Relaxed structures from a DFT study of an O vacancy near the interface of Si4O5N2 on Si(001)

They can include metastable forms and reference structures, such as a clean host or a free molecule. Learned potentials proposed many of the starting structures, and made any amorphous part.

A periodic cell (H6N22O53Si154), relaxed in HSE06:
235
Lattice="11.5491 0 0 0 11.5491 0 -0.5436 -0.5228 28.8671" pbc="T T T"
O 10.892 7.323 0.148
O 3.303 11.323 0.353
O 0.404 11.381 0.35
Si 10.316 11.458 0.549
Si 9.286 3.873 0.568
O 5.142 6.02 0.623
Si 2.197 3.567 0.655
Si 4.566 7.526 0.703
Si 4.938 11.229 0.656
Si 5.187 3.279 0.826
Si 9.417 7.568 0.899
Si 2.265 7.591 1.043
Si 1.854 11.366 1.158
Si 9.568 1.833 1.834
O 5.54 8.061 1.894
Si 1.774 5.529 2.033
Si 9.559 9.625 1.989
Si 5.482 1.456 2.143
Si 5.451 5.225 2.06
Si 9.312 5.615 2.153
Si 1.849 1.848 2.251
Si 5.521 9.655 2.325
Si 1.814 9.43 2.401
Si 7.582 1.732 3.27
Si 11.358 1.882 3.425
Si 7.374 5.619 3.422
Si 11.347 5.597 3.386
Si 7.613 9.664 3.406
Si 3.625 5.562 3.519
Si 11.338 9.472 3.536
Si 3.703 1.734 3.648
Si 3.677 9.571 3.769
Si 7.494 3.662 4.736
Si 7.488 7.619 4.714
Si 7.578 -0.051 4.828
Si 11.36 -0.08 4.793
Si 11.353 3.744 4.842
Si 11.341 7.507 4.814
Si 3.692 3.696 4.93
Si 3.687 7.513 4.888
Si 3.635 -0.089 5.068
Si 9.397 7.54 6.142
Si 5.654 -0.11 6.23
Si 9.473 -0.094 6.199
Si 1.725 3.706 6.228
Si 5.642 3.688 6.22
Si 9.405 3.712 6.167
Si 1.721 7.54 6.191
Si 5.632 7.566 6.194
Si 1.659 -0.099 6.264
Si 9.412 5.639 7.545
Si 1.7 9.484 7.536
Si 9.439 9.488 7.512
Si 1.709 1.803 7.61
Si 5.622 1.782 7.597
Si 9.449 1.805 7.574
Si 1.737 5.639 7.583
Si 5.645 5.638 7.559
Si 5.612 9.493 7.557
Si 3.67 1.77 8.915
Si 7.532 1.77 8.946
Si 3.693 5.644 8.917
Si 11.347 5.641 8.929
Si 3.641 9.507 8.87
Si 7.534 9.499 8.912
Si 11.351 9.495 8.905
Si 11.357 1.791 8.963
Si 7.53 5.64 8.955
Si -0.178 -0.152 10.312
Si 3.653 -0.154 10.278
Si 7.521 -0.15 10.321
Si -0.179 3.706 10.297
Si 3.681 3.688 10.26
Si 7.52 3.691 10.278
Si -0.177 7.597 10.273
Si 3.656 7.608 10.252
Si 7.53 7.593 10.282
Si 1.769 3.669 11.634
Si 5.595 3.692 11.627
Si 9.435 3.653 11.618
Si 9.461 7.617 11.629
Si 5.579 7.671 11.606
Si 1.761 -0.162 11.685
Si 5.56 -0.151 11.658
Si 9.454 -0.147 11.683
Si 1.744 7.57 11.653
Si 9.483 5.623 12.839
Si 5.535 5.703 12.839
Si 5.562 1.766 13.013
Si 1.756 5.597 12.959
Si 1.746 1.765 13.055
Si 9.443 1.769 13.054
Si 1.802 9.471 13.078
Si 5.613 9.532 13.108
Si 9.447 9.503 13.075
Si 7.514 5.783 14.031
Si -0.211 5.446 14.246
Si 3.696 5.678 14.302
Si -0.183 1.718 14.437
Si 7.48 1.729 14.377
Si 3.673 1.818 14.432
Si -0.152 9.427 14.398
Si 3.712 9.462 14.524
Si 7.554 9.632 14.513
Si 7.331 3.867 15.274
Si -0.121 7.368 15.527
Si 7.532 7.549 15.581
Si 3.613 3.814 15.737
Si -0.185 -0.226 15.805
Si 3.731 -0.096 15.81
Si -0.262 3.623 15.829
Si 3.742 7.472 15.865
Si 7.619 -0.008 16.055
Si 9.067 3.864 16.74
Si 5.626 4.448 16.786
Si 9.488 7.079 16.768
Si 5.789 6.798 16.943
Si 1.694 6.876 16.919
Si 1.746 0.19 17.018
H 1.728 1.689 17.016
Si 1.709 4.371 17.061
Si 5.572 -0.035 17.308
N 9.293 5.428 17.409
Si 9.681 -0.036 17.476
O 8.295 2.757 17.757
O 1.394 7.836 18.224
O 5.357 10.119 18.203
O 6.038 3.948 18.329
N 5.642 1.348 18.421
N 9.767 7.633 18.404
O 9.476 10.229 18.446
O 10.239 1.113 18.538
O 1.989 3.706 18.545
O 6.299 6.973 18.497
Si 6.898 2.596 18.591
Si 9.703 6.009 18.943
Si 1.847 -0.052 19.355
Si 9.392 8.937 19.413
O 11.135 5.45 19.456
Si 4.431 9.945 19.549
N 3.561 -0.101 19.609
O 3.424 8.67 19.564
Si 1.819 8.371 19.681
Si 4.539 1.322 19.788
N 1.049 1.487 19.944
Si 7.148 7.062 19.879
Si 10.874 1.314 20.038
Si 1.928 3.038 20.026
N 7.807 8.665 20.009
N 1.197 9.987 20.047
O 7.407 2.306 20.09
N 8.492 5.923 20.122
N 3.484 2.518 20.578
O 1.364 7.101 20.672
O 10.385 9.025 20.745
O 7.563 -0.307 20.814
Si 0.45 5.705 20.809
O 5.419 9.708 20.803
O 10.621 -0.017 20.905
O 10.156 2.477 20.914
H 6.147 6.838 20.925
O 1.329 4.298 20.962
Si 7.02 9.739 21.067
Si 7.049 1.181 21.221
Si -0.088 10.186 21.175
N 5.371 1.154 21.329
Si 9.02 5.643 21.728
N 10.757 5.874 22.024
H 2.905 0.512 22.089
Si 3.891 1.595 22.075
O 8.65 4.148 22.218
Si 9.254 2.657 22.273
O 7.981 1.658 22.447
O 8.089 6.683 22.547
O 7.315 9.259 22.596
O 0.55 10.367 22.667
Si 7.224 7.809 23.312
O 5.638 7.432 23.374
O 10.146 2.402 23.587
O 3.999 1.998 23.653
H 1.308 4.756 23.707
Si 10.966 6.141 23.716
O 10.804 7.717 24.096
Si 1.017 10.878 24.162
N 0.86 5.434 24.307
O 2.52 -0.07 24.372
H 7.091 4.335 24.372
O 9.653 5.501 24.438
O 3.25 8.074 24.353
O 0.048 0.525 24.643
Si 4.725 7.488 24.708
Si 3.621 1 24.924
N 7.834 7.717 24.901
Si 10.463 1.623 24.962
N 0.901 9.462 25.112
N 7.138 4.921 25.192
Si 8.4 6.072 25.293
O 4.932 0.192 25.439
O 4.63 5.994 25.363
Si 10.934 8.731 25.356
Si 2.21 8.473 25.549
O 9.803 9.869 25.476
O 9.19 0.852 25.613
N 5.383 8.572 25.873
O 10.956 2.738 26.012
Si 1.351 5.522 25.959
O 3.088 1.926 26.139
Si 7.083 8.684 26.149
Si 5.763 5.138 26.187
O 1.834 7.042 26.211
N 7.29 10.433 26.165
Si 8.91 10.957 26.291
O 2.472 4.434 26.381
Si 5.934 -0.152 26.692
O 10.954 7.909 26.739
O 2.954 9.341 26.679
N 5.112 3.667 26.806
N 8.88 6.235 26.914
Si 3.419 3.275 27.011
N -0.004 5.241 26.995
Si 4.442 9.063 27.204
O 6.457 1.251 27.312
Si -0.409 3.605 27.355
O 6.313 6.045 27.426
Si 10.47 6.515 27.419
Si 7.588 7.025 27.771
Si 6.074 2.719 27.926
N 5.097 10.488 27.924
O 9.255 10.985 27.878
O 0.709 2.833 28.215
O 9.889 3.633 28.341
O 4.384 7.878 28.278
O 7.438 3.386 28.459
H 1.218 7.302 28.548
N 3.188 2.99 28.727

A periodic cell (H12N44O107Si308, charge +2), relaxed in HSE06:
471
Lattice="11.5491 11.5491 0 -11.5491 11.5491 0 -0.5436 -0.5228 28.8671" pbc="T T T"
O -0.761 18.823 0.095
O -0.624 7.302 0.156
O -11.171 11.336 0.334
O -8.249 11.323 0.35
O 3.301 11.317 0.335
O 0.386 11.369 0.341
Si -1.255 11.414 0.52
Si 10.293 11.401 0.542
Si -2.24 3.833 0.578
O 5.263 6.039 0.616
Si -6.608 11.268 0.646
Si -2.218 15.418 0.613
O 5.133 17.598 0.598
Si 2.215 3.57 0.664
Si 4.605 7.521 0.682
Si -6.981 7.563 0.651
Si 4.929 11.248 0.676
Si 2.205 15.118 0.683
Si 5.18 14.86 0.832
Si -6.332 14.873 0.857
Si -2.067 7.458 0.995
Si 2.296 7.571 1.028
Si -2.173 18.921 0.969
Si 2.267 19.141 1.028
Si -9.707 11.348 1.142
Si 1.844 11.354 1.143
Si -2.048 13.323 1.821
Si 9.555 13.334 1.833
O -6.024 8.083 1.859
O 5.56 8.084 1.867
Si 9.477 9.543 1.937
Si 1.805 5.521 2.042
Si -1.995 9.578 1.981
Si 5.468 16.814 2.042
Si -6.066 13.025 2.138
Si 5.478 13.03 2.141
Si -6.054 16.805 2.09
Si 1.823 17.081 2.051
Si 1.833 1.833 2.231
Si -2.167 5.523 2.223
Si 1.846 13.381 2.249
Si -6.024 9.671 2.307
Si 5.512 9.665 2.338
Si -2.113 17.066 2.297
Si 1.819 9.414 2.383
Si 1.807 20.968 2.393
Si -3.99 13.271 3.295
Si 7.576 13.271 3.276
Si -0.196 1.857 3.418
Si -4.153 5.609 3.418
Si -0.146 5.557 3.433
Si -3.938 9.648 3.401
Si 7.594 9.651 3.421
Si -0.204 13.428 3.404
Si 3.651 5.572 3.527
Si -0.207 9.449 3.522
Si -4.134 17.141 3.457
Si -0.091 17.104 3.476
Si 3.666 17.121 3.53
Si -0.243 20.967 3.488
Si -7.858 13.289 3.632
Si 3.697 13.279 3.651
Si -7.87 9.571 3.755
Si 3.666 9.566 3.769
Si -4.05 7.607 4.714
Si 7.506 7.608 4.73
Si 7.496 15.204 4.74
Si -0.193 7.494 4.821
Si 11.341 11.429 4.762
Si -3.972 11.473 4.833
Si -0.195 11.452 4.775
Si 7.579 11.491 4.834
Si -4.048 15.19 4.77
Si -0.192 19.049 4.836
Si -0.174 3.702 4.865
Si 3.695 7.516 4.898
Si -7.849 15.24 4.927
Si -0.166 15.241 4.886
Si 3.705 15.241 4.93
Si 3.702 19.071 4.892
Si -7.912 11.459 5.052
Si 3.638 11.454 5.068
Si -2.141 7.53 6.142
Si -2.137 3.701 6.166
Si 1.743 3.685 6.24
Si 1.73 7.531 6.199
Si -5.905 7.558 6.196
Si 5.64 7.551 6.199
Si -9.895 11.429 6.237
Si -5.899 11.427 6.228
Si -2.072 11.442 6.196
Si 5.654 11.425 6.233
Si 9.476 11.444 6.196
Si -5.91 15.221 6.233
Si -2.129 15.245 6.186
Si 5.648 15.223 6.225
Si -2.138 19.08 6.157
Si 1.741 19.088 6.201
Si 1.658 11.445 6.255
Si 1.755 15.229 6.253
Si -2.13 5.629 7.545
Si -2.103 9.477 7.512
Si 1.704 9.48 7.534
Si 9.446 9.483 7.518
Si 1.711 21.031 7.539
Si 1.714 1.774 7.604
Si -5.9 5.628 7.56
Si 1.742 5.626 7.587
Si -5.931 9.484 7.559
Si 5.62 9.481 7.56
Si -5.926 13.313 7.603
Si -2.093 13.335 7.582
Si 1.724 13.329 7.625
Si 5.627 13.317 7.6
Si 9.455 13.343 7.573
Si -5.903 17.174 7.566
Si -2.128 17.177 7.556
Si 1.744 17.178 7.586
Si -0.198 5.632 8.93
Si 3.694 5.632 8.922
Si -7.899 9.499 8.873
Si -4.008 9.493 8.911
Si -0.192 9.487 8.905
Si 3.646 9.498 8.869
Si 7.541 9.491 8.915
Si -7.878 13.297 8.916
Si -4.014 13.306 8.948
Si 3.682 13.301 8.926
Si 7.538 13.307 8.945
Si -0.192 17.183 8.934
Si 3.699 17.183 8.919
Si -0.188 21.04 8.906
Si -0.186 1.782 8.958
Si -4.014 5.632 8.952
Si -0.185 13.328 8.967
Si -4.016 17.179 8.957
Si -0.173 -0.157 10.312
Si -4.025 3.682 10.274
Si -0.174 3.697 10.294
Si -7.889 7.599 10.254
Si -4.017 7.585 10.279
Si -0.174 7.589 10.271
Si 3.657 7.599 10.252
Si 7.533 7.584 10.283
Si -7.889 11.382 10.285
Si -4.023 11.388 10.324
Si -0.174 11.387 10.315
Si 3.661 11.38 10.285
Si 7.527 11.391 10.322
Si -7.868 15.222 10.258
Si -4.026 15.229 10.278
Si -0.173 15.246 10.298
Si 3.686 15.227 10.261
Si -0.172 19.141 10.273
Si -2.11 3.645 11.614
Si 1.771 3.659 11.633
Si -2.087 7.611 11.626
Si -5.966 7.665 11.605
Si 5.582 7.663 11.604
Si -5.953 15.23 11.622
Si -2.11 15.194 11.616
Si 1.774 15.209 11.634
Si 5.601 15.234 11.624
Si -2.084 19.16 11.627
Si 1.746 7.561 11.651
Si -9.785 11.381 11.685
Si -5.983 11.39 11.661
Si -2.092 11.395 11.684
Si 1.765 11.378 11.685
Si 5.568 11.39 11.66
Si 9.459 11.397 11.682
Si 1.748 19.113 11.653
Si -2.065 5.617 12.834
Si -6.009 5.697 12.836
Si 5.538 5.693 12.834
Si -2.063 17.165 12.835
Si 1.757 5.589 12.956
Si -5.984 13.308 13.014
Si 5.567 13.31 13.012
Si 1.759 17.14 12.957
Si -2.103 1.764 13.052
Si 1.748 1.758 13.056
Si -9.744 9.466 13.077
Si -5.932 9.525 13.11
Si -2.101 9.495 13.075
Si 1.802 9.462 13.076
Si 5.617 9.525 13.106
Si 9.451 9.497 13.072
Si -2.103 13.312 13.053
Si 1.749 13.305 13.054
Si -4.032 5.777 14.027
Si -4.033 17.323 14.024
Si -0.211 5.441 14.241
Si -0.209 16.99 14.241
Si 3.697 5.671 14.295
Si 3.699 17.225 14.296
Si -0.182 1.713 14.435
Si -0.152 9.418 14.394
Si -4.067 13.275 14.374
Si -0.181 13.259 14.433
Si 7.483 13.277 14.374
Si -7.875 13.363 14.43
Si 3.677 13.363 14.427
Si -0.149 20.974 14.394
Si -7.835 9.461 14.523
Si 3.713 9.458 14.517
Si -3.994 9.626 14.513
Si 7.557 9.628 14.507
Si -4.22 3.865 15.273
Si -4.222 15.411 15.273
Si -0.124 7.361 15.524
Si -0.116 18.915 15.518
Si -4.017 7.542 15.577
Si 7.532 7.544 15.568
Si 3.606 3.81 15.736
Si 3.609 15.361 15.731
Si -0.267 3.619 15.825
Si -11.733 11.319 15.805
Si -0.186 11.314 15.799
Si 3.735 11.449 15.804
Si -7.816 11.453 15.812
Si -0.264 15.165 15.823
Si -7.806 7.47 15.861
Si 3.739 7.468 15.855
Si -3.932 11.54 16.053
Si 7.621 11.538 16.05
Si -2.486 3.861 16.739
Si -2.484 15.408 16.734
Si -2.065 7.074 16.767
Si -5.929 15.994 16.783
Si 5.62 15.994 16.782
Si -2.06 18.632 16.751
Si -5.763 6.795 16.938
Si 5.784 6.795 16.925
Si 1.694 6.869 16.91
Si 1.696 18.425 16.914
Si -9.802 11.741 17.016
Si 1.748 11.74 17.005
H -9.823 13.24 17.016
H 1.728 13.239 17.004
Si 1.704 15.92 17.049
Si 1.7 4.37 17.054
Si -5.976 11.519 17.311
Si 5.576 11.509 17.302
N -2.266 5.425 17.415
N -2.253 16.979 17.393
Si -1.872 11.508 17.465
Si 9.679 11.513 17.471
O -3.255 2.752 17.758
O -3.252 14.313 17.768
O 1.394 7.826 18.219
O -6.195 10.125 18.209
O 5.36 10.115 18.206
O 1.388 19.381 18.224
O -5.512 15.503 18.33
O 6.034 15.493 18.326
N -1.794 7.632 18.405
O -2.08 10.231 18.444
O 9.471 10.233 18.45
N -5.905 12.901 18.432
N 5.647 12.89 18.422
N -1.784 19.184 18.396
O -1.314 1.108 18.544
O 1.976 3.716 18.545
O -5.261 6.976 18.495
O 6.293 6.984 18.485
O -1.307 12.655 18.53
O 1.987 15.259 18.536
Si 6.896 14.145 18.588
Si -4.652 14.153 18.598
Si -1.863 6.01 18.948
Si -1.841 17.559 18.92
Si 1.846 11.497 19.338
Si -2.167 8.939 19.409
Si -9.706 11.504 19.352
O -0.418 16.995 19.449
Si -2.147 20.488 19.408
O -0.435 5.45 19.466
Si 4.423 9.942 19.541
Si -7.126 9.951 19.549
O -8.131 8.674 19.563
O 3.42 8.665 19.569
N 3.558 11.445 19.609
N -7.993 11.456 19.616
Si 1.812 8.368 19.672
Si 1.815 19.923 19.677
Si -7.015 12.879 19.792
Si 4.539 12.866 19.78
N 1.041 1.492 19.946
Si -4.417 7.073 19.877
N 1.051 13.036 19.934
Si -4.399 18.614 19.851
Si -0.681 1.314 20.04
Si 1.914 3.046 20.023
N -3.752 8.673 20.012
N 7.815 8.664 20.016
N -10.355 9.991 20.049
N 1.192 9.987 20.029
Si -0.672 12.86 20.025
Si 1.928 14.585 20.011
N -3.074 5.935 20.132
O -4.152 13.872 20.104
O 7.401 13.863 20.093
N -3.059 17.471 20.1
N -8.078 14.076 20.576
N 3.486 14.068 20.566
O 1.353 7.106 20.674
O -1.172 9.029 20.742
O 1.356 18.651 20.673
Si 0.435 5.712 20.811
O -6.143 9.715 20.809
O 5.414 9.703 20.801
O 7.565 11.247 20.832
O -4.001 11.251 20.813
Si 0.456 17.249 20.793
O -1.166 20.576 20.751
O -1.405 2.48 20.915
H 6.163 6.842 20.915
H -5.415 6.854 20.929
O -0.92 11.539 20.914
O 10.623 11.537 20.923
O -1.395 14.028 20.896
O 1.314 4.304 20.967
Si 7.013 9.749 21.042
O 1.331 15.845 20.955
Si -4.542 9.748 21.063
Si -0.088 10.184 21.16
Si -4.511 12.738 21.227
Si 7.042 12.742 21.223
Si -0.086 21.738 21.178
N -6.19 12.723 21.346
N 5.365 12.698 21.331
Si -2.546 5.657 21.734
Si -2.52 17.159 21.684
N -0.809 5.894 22.029
N -0.8 17.402 22.01
H -8.653 12.065 22.097
H 2.892 12.077 22.09
Si -7.682 13.163 22.071
Si 3.883 13.155 22.061
O -2.906 4.161 22.232
O -2.914 15.688 22.21
Si -2.304 2.669 22.269
Si -2.294 14.199 22.252
O -3.56 13.2 22.451
O 7.974 13.216 22.454
O -3.459 18.181 22.544
O -3.476 6.686 22.578
O 7.292 9.245 22.594
O -4.251 9.271 22.598
O 0.57 10.346 22.652
O -11 10.36 22.682
Si 7.212 7.763 23.219
Si -4.343 7.826 23.317
O -5.931 7.443 23.389
O 5.622 7.42 23.35
O -1.407 2.419 23.585
O -7.619 13.599 23.648
O 3.993 13.563 23.644
O -1.391 14.003 23.57
H 1.256 4.771 23.711
Si -0.602 6.19 23.712
H 1.29 16.353 23.722
Si -0.601 17.72 23.688
O -0.768 19.316 23.991
O -0.751 7.774 24.073
Si 1.02 10.887 24.132
Si -10.536 10.881 24.17
H -4.49 15.927 24.218
H -4.488 4.426 24.341
N 0.846 5.481 24.302
O 3.216 8.144 24.322
N 0.826 17.02 24.323
O -8.343 8.078 24.384
O -9.029 11.473 24.4
O 2.526 11.481 24.373
O -1.91 5.573 24.463
O -1.921 17.126 24.459
O 0.045 0.534 24.644
Si 4.65 7.486 24.634
O 0.058 12.096 24.575
Si -6.846 7.536 24.717
N -3.737 7.786 24.924
Si -7.977 12.608 24.924
Si 3.6 12.581 24.909
Si -1.043 13.208 24.924
N -3.721 19.298 24.863
Si -1.067 1.654 24.955
N -4.514 16.506 25.046
N 0.878 9.504 25.133
N 0.858 21.021 25.147
N -4.441 4.986 25.179
O 4.51 5.999 25.271
Si -3.173 6.129 25.314
Si -0.645 8.77 25.349
Si -3.221 17.604 25.278
Si -0.661 20.281 25.287
O -6.944 6.06 25.419
O 9.753 9.884 25.409
O 4.918 11.767 25.447
Si 2.18 8.514 25.547
O -1.767 9.92 25.463
O -6.615 11.924 25.482
Si -9.369 8.493 25.584
O 9.21 12.436 25.635
O -2.312 12.481 25.618
Si 6.961 8.938 25.655
N 5.368 8.556 25.837
N -6.184 8.673 25.829
O -0.564 2.762 26.003
Si 1.33 5.556 25.953
Si -4.502 8.877 26.041
O -0.488 14.297 25.974
Si -5.91 16.655 26.023
Si 1.316 17.092 25.977
N 7.274 10.504 26.112
N -4.277 10.609 26.062
O -8.573 13.513 26.129
O 3.08 13.505 26.129
Si -5.804 5.173 26.189
O 1.829 7.077 26.199
Si -2.637 11.035 26.265
Si 8.945 10.987 26.276
O 1.75 18.626 26.256
O 2.464 4.486 26.393
O 2.449 16.012 26.395
O -0.81 19.381 26.619
O -0.636 7.92 26.718
O -8.607 9.381 26.685
O 2.977 9.361 26.661
Si 5.884 11.473 26.722
Si -5.593 11.551 26.701
N -6.495 15.218 26.739
N 5.105 15.243 26.805
N -2.679 6.199 26.938
N -2.766 17.572 26.92
N -0.009 5.261 26.995
Si -8.197 14.832 27.015
Si 3.41 14.852 27.012
N -0.041 16.771 27.009
Si 4.446 9.082 27.217
Si -7.096 9.156 27.186
O 6.461 12.84 27.331
Si -0.407 15.123 27.345
O -5.322 17.561 27.263
Si -0.389 3.62 27.354
O -5.243 6.048 27.446
Si -1.089 6.526 27.42
O -4.998 12.958 27.357
Si -1.165 18.003 27.379
O -4.106 8.414 27.552
Si -3.915 6.834 27.947
N 5.112 10.499 27.925
N -6.455 10.606 27.897
O 9.213 10.925 27.862
O -2.314 11.032 27.855
Si 6.073 14.323 27.945
Si -5.492 14.416 27.912
Si -3.967 17.293 28.095
O 0.77 2.874 28.185
O 4.42 7.854 28.229
O -1.755 15.051 28.229
O -7.154 7.955 28.252
O 0.666 14.394 28.279
O -1.632 3.58 28.351
O -4.164 15.458 28.424
O -4.098 3.418 28.474
H 1.252 7.273 28.53
H 1.131 18.831 28.564
N -8.327 14.559 28.738
N 3.179 14.55 28.722
